Relaxed point defects in LuVO4 (I41/amd)

Each is one defect in a periodic cell, named by the atoms that it adds and removes. Nearby atoms may have rearranged, and its site needn't be the most stable one. Unless it was free, the lattice is the bulk crystal's, which may come from another functional.

O in place of one Lu atom (Lu11O49V12, charge +3), loosely relaxed in r2SCAN:
72
Lattice="7.016 -7.016 0 3.508 -3.508 9.3225 -3.508 -10.524 3.1075" pbc="T T T"
V 3.47 -5.281 0.795
Lu 0.023 -1.715 0.765
O -0.014 -3.956 1.211
O 3.641 -10.934 1.66
O 3.449 -6.585 1.927
O 3.42 -3.969 1.883
Lu 3.523 -8.757 2.237
V -0.187 -5.19 2.331
O -1.313 -8.789 2.782
O 1.347 -8.785 2.812
O 5.723 -8.779 2.774
O 1.331 -1.753 2.784
O -1.319 -12.287 3.407
O 1.307 -12.306 3.436
O 1.116 -5.247 3.401
O 5.496 -11.811 3.642
O 4.133 -11.606 3.782
V 0.001 -8.762 3.88
V 7.044 -8.76 3.884
Lu 3.459 -5.313 3.887
O 3.885 -10.286 4.108
O 3.476 -17.094 4.345
O 3.497 -14.464 4.341
O 3.529 -7.644 4.376
O -0.024 -10.075 4.977
O 7.037 -10.064 5.014
O -0.036 -7.422 4.955
O 7.017 -7.444 4.965
V 3.46 -15.749 5.427
Lu 0.012 -12.294 5.406
V 3.578 -8.956 5.438
Lu 7.029 -12.26 5.539
O 2.194 -5.327 5.842
O 4.806 -5.33 5.905
O 4.892 -12.17 6.119
O 2.096 -12.149 6.078
O 2.227 -8.954 6.425
O 2.13 -15.746 6.532
O 4.792 -15.745 6.527
O 4.82 -8.798 6.55
Lu -0.044 -8.786 6.947
Lu 7.051 -8.761 7.008
V 3.487 -5.3 6.986
V 3.482 -12.266 7.053
O -0.045 -13.642 7.452
O 7.051 -13.611 7.451
O -0.025 -10.982 7.461
O 7.079 -10.968 7.482
O 3.482 -13.613 8.105
O 3.459 -6.615 8.076
O 3.483 -3.976 8.075
O 3.506 -10.975 8.207
Lu 3.483 -15.789 8.547
V 0.003 -12.324 8.535
V 7.019 -12.3 8.549
Lu 3.497 -8.785 8.547
O 1.304 -8.81 8.879
O 5.682 -15.82 8.964
O 5.673 -8.818 9.012
O 8.309 -8.778 9.036
O 1.331 -12.366 9.612
O 5.696 -12.284 9.64
O 8.334 -12.282 9.649
O 5.709 -19.334 9.651
V 7.027 -15.858 10.015
Lu 3.501 -12.311 10.13
O 3.546 -17.123 10.551
O 3.564 -14.476 10.556
O 3.305 -10.052 10.668
O 7.1 -17.228 10.993
Lu 7.002 -19.317 11.677
V 3.543 -15.801 11.664

V in place of one Lu atom (Lu31O128V33, charge +2), loosely relaxed in r2SCAN:
192
Lattice="-14.032 0 0 0 -14.032 0 -7.016 -7.016 12.43" pbc="T T T"
O -1.915 -8.771 0.225
O -12.283 -8.767 0.315
O -9.448 -8.775 0.322
O -4.692 -8.765 0.315
O -11.851 -1.754 0.319
O -9.219 -1.752 0.317
O -4.819 -1.753 0.321
O -2.185 -1.753 0.323
V -14.161 -8.763 0.692
V -10.542 -12.254 0.781
V -3.5 -12.262 0.773
Lu -7.021 -8.769 0.752
V -10.537 -5.277 0.782
V -3.496 -5.272 0.773
Lu -14.033 -1.75 0.799
Lu -7.02 -1.753 0.775
O -7.019 -13.586 1.233
O -14.032 -13.398 1.229
O -7.014 -10.952 1.23
O -14.02 -6.926 1.247
O -7.014 -6.587 1.229
O -14.037 -4.132 1.235
O -7.016 -3.953 1.234
O -14.023 -10.598 1.253
O -10.542 -13.576 1.868
O -3.497 -13.577 1.871
O -10.553 -10.937 1.881
O -3.487 -10.932 1.855
O -10.548 -6.601 1.872
O -3.473 -6.603 1.854
O -10.531 -3.959 1.876
O -3.494 -3.958 1.873
V -7.016 -12.27 2.326
V -14.034 -12.06 2.3
V -14.031 -5.469 2.303
V -7.012 -5.27 2.325
Lu -10.526 -1.75 2.32
Lu -3.515 -1.751 2.328
Lu -10.437 -8.767 2.426
Lu -3.446 -8.767 2.382
O -15.157 -8.758 2.534
O -8.264 -8.769 2.739
O -5.642 -8.769 2.765
O -12.731 -1.751 2.764
O -8.337 -1.754 2.784
O -5.705 -1.753 2.786
O -15.342 -1.749 2.764
O -12.541 -8.77 3.039
O -8.334 -12.271 3.421
O -5.697 -12.27 3.421
O -15.343 -12.173 3.372
O -12.738 -12.167 3.392
O -15.332 -5.36 3.387
O -12.727 -5.367 3.383
O -8.328 -5.267 3.423
O -5.691 -5.272 3.418
V -14.037 -15.782 3.876
V -7.021 -15.787 3.879
Lu -10.521 -12.273 3.884
Lu -3.516 -12.28 3.882
V -13.981 -8.766 3.87
V -6.96 -8.77 3.865
Lu -10.512 -5.261 3.884
Lu -3.511 -5.257 3.883
O -10.542 -14.469 4.331
O -3.51 -14.471 4.341
O -3.434 -10.077 4.334
O -3.432 -7.462 4.328
O -10.54 -3.067 4.335
O -3.508 -3.067 4.345
O -10.422 -10.09 4.381
O -10.423 -7.447 4.374
O -14.042 -14.457 4.959
O -7.022 -14.471 4.978
O -14.083 -10.077 4.963
O -6.984 -10.082 4.961
O -14.072 -7.459 4.973
O -6.984 -7.46 4.962
O -14.04 -3.077 4.958
O -7.02 -3.071 4.976
V -10.538 -15.783 5.428
V -3.522 -15.784 5.443
Lu -14.035 -12.265 5.444
Lu -7.015 -12.281 5.425
V -3.479 -8.768 5.447
Lu -14.034 -5.269 5.446
Lu -7.013 -5.263 5.425
V -10.484 -8.767 5.468
O -16.227 -12.296 5.884
O -11.842 -12.276 5.876
O -9.208 -12.295 5.904
O -4.821 -12.281 5.898
O -11.84 -5.263 5.874
O -4.819 -5.264 5.897
O -16.226 -5.248 5.889
O -9.207 -5.248 5.906
O -16.239 -15.783 6.538
O -11.858 -15.783 6.524
O -9.227 -15.784 6.533
O -11.827 -8.768 6.53
O -4.807 -8.765 6.523
O -4.834 -15.784 6.552
O -16.215 -8.767 6.552
O -9.187 -8.766 6.578
Lu -14.05 -15.784 6.986
Lu -7.032 -15.788 6.972
V -17.536 -12.289 6.994
V -10.533 -12.28 6.987
Lu -14.023 -8.767 6.999
Lu -6.998 -8.774 6.993
V -17.537 -5.251 6.996
V -10.533 -5.259 6.987
O -14.039 -17.972 7.447
O -7.019 -17.973 7.447
O -14.037 -13.595 7.448
O -7.019 -13.603 7.449
O -14.032 -10.965 7.444
O -7.015 -10.966 7.44
O -14.034 -6.571 7.449
O -7.015 -6.579 7.44
O -17.546 -17.973 8.108
O -10.545 -17.979 8.091
O -17.543 -13.594 8.111
O -10.543 -13.592 8.091
O -17.539 -10.966 8.08
O -10.528 -10.964 8.085
O -17.538 -6.572 8.084
O -10.531 -6.574 8.086
Lu -10.558 -15.785 8.508
V -14.039 -12.279 8.545
V -7.019 -12.283 8.531
V -14.042 -5.255 8.546
V -7.022 -5.262 8.53
Lu -17.577 -15.784 8.551
Lu -17.534 -8.769 8.555
Lu -10.52 -8.769 8.56
O -15.392 -15.785 9.022
O -12.74 -15.785 9.013
O -8.362 -15.79 9.02
O -15.346 -8.768 9.007
O -12.712 -8.769 9.005
O -8.321 -8.773 9.033
O -5.699 -8.773 9.016
O -5.745 -15.783 9.052
O -15.358 -19.279 9.645
O -12.727 -19.282 9.644
O -8.337 -19.284 9.633
O -5.713 -19.283 9.64
O -15.355 -12.285 9.642
O -12.724 -12.286 9.644
O -8.333 -12.29 9.634
O -5.711 -12.294 9.643
Lu -17.546 -19.294 10.107
Lu -10.539 -19.309 10.092
V -14.064 -15.785 10.101
V -7.065 -15.787 10.125
Lu -17.543 -12.27 10.107
Lu -10.535 -12.259 10.09
V -14.029 -8.769 10.101
V -7.007 -8.771 10.12
O -17.695 -17.079 10.607
O -10.506 -17.091 10.566
O -17.692 -14.478 10.624
O -10.501 -14.478 10.565
O -17.547 -10.085 10.556
O -10.519 -10.087 10.562
O -10.518 -7.451 10.564
O -17.55 -7.447 10.562
O -14.058 -17.089 11.214
O -14.061 -14.48 11.213
O -14.032 -10.085 11.196
O -7.013 -10.083 11.232
O -14.033 -7.452 11.196
O -7.014 -7.458 11.23
O -7.087 -17.068 11.278
O -7.093 -14.508 11.286
Lu -7.019 -19.307 11.593
V -10.419 -15.784 11.634
Lu -7.016 -12.266 11.598
Lu -14.039 -19.296 11.655
V -17.815 -15.783 11.699
Lu -14.036 -12.274 11.654
V -17.55 -8.768 11.653
V -10.519 -8.77 11.659
O -18.88 -19.26 12.12
O -16.243 -19.27 12.113
O -11.832 -19.284 12.107
O -9.194 -19.26 12.113
O -18.877 -12.291 12.123
O -16.239 -12.292 12.112
O -11.831 -12.289 12.111
O -9.194 -12.302 12.108
